Relaxed crystal structures

MoSi2 (P6222), relaxed in HSE06:
{"group": "P6_222", "cell": {"a": 4.572, "c": 6.549}, "sites": [["Mo", "3c", 0.5, 0, 0], ["Si", "6i", 0.1638, 0.3276, 0]]}
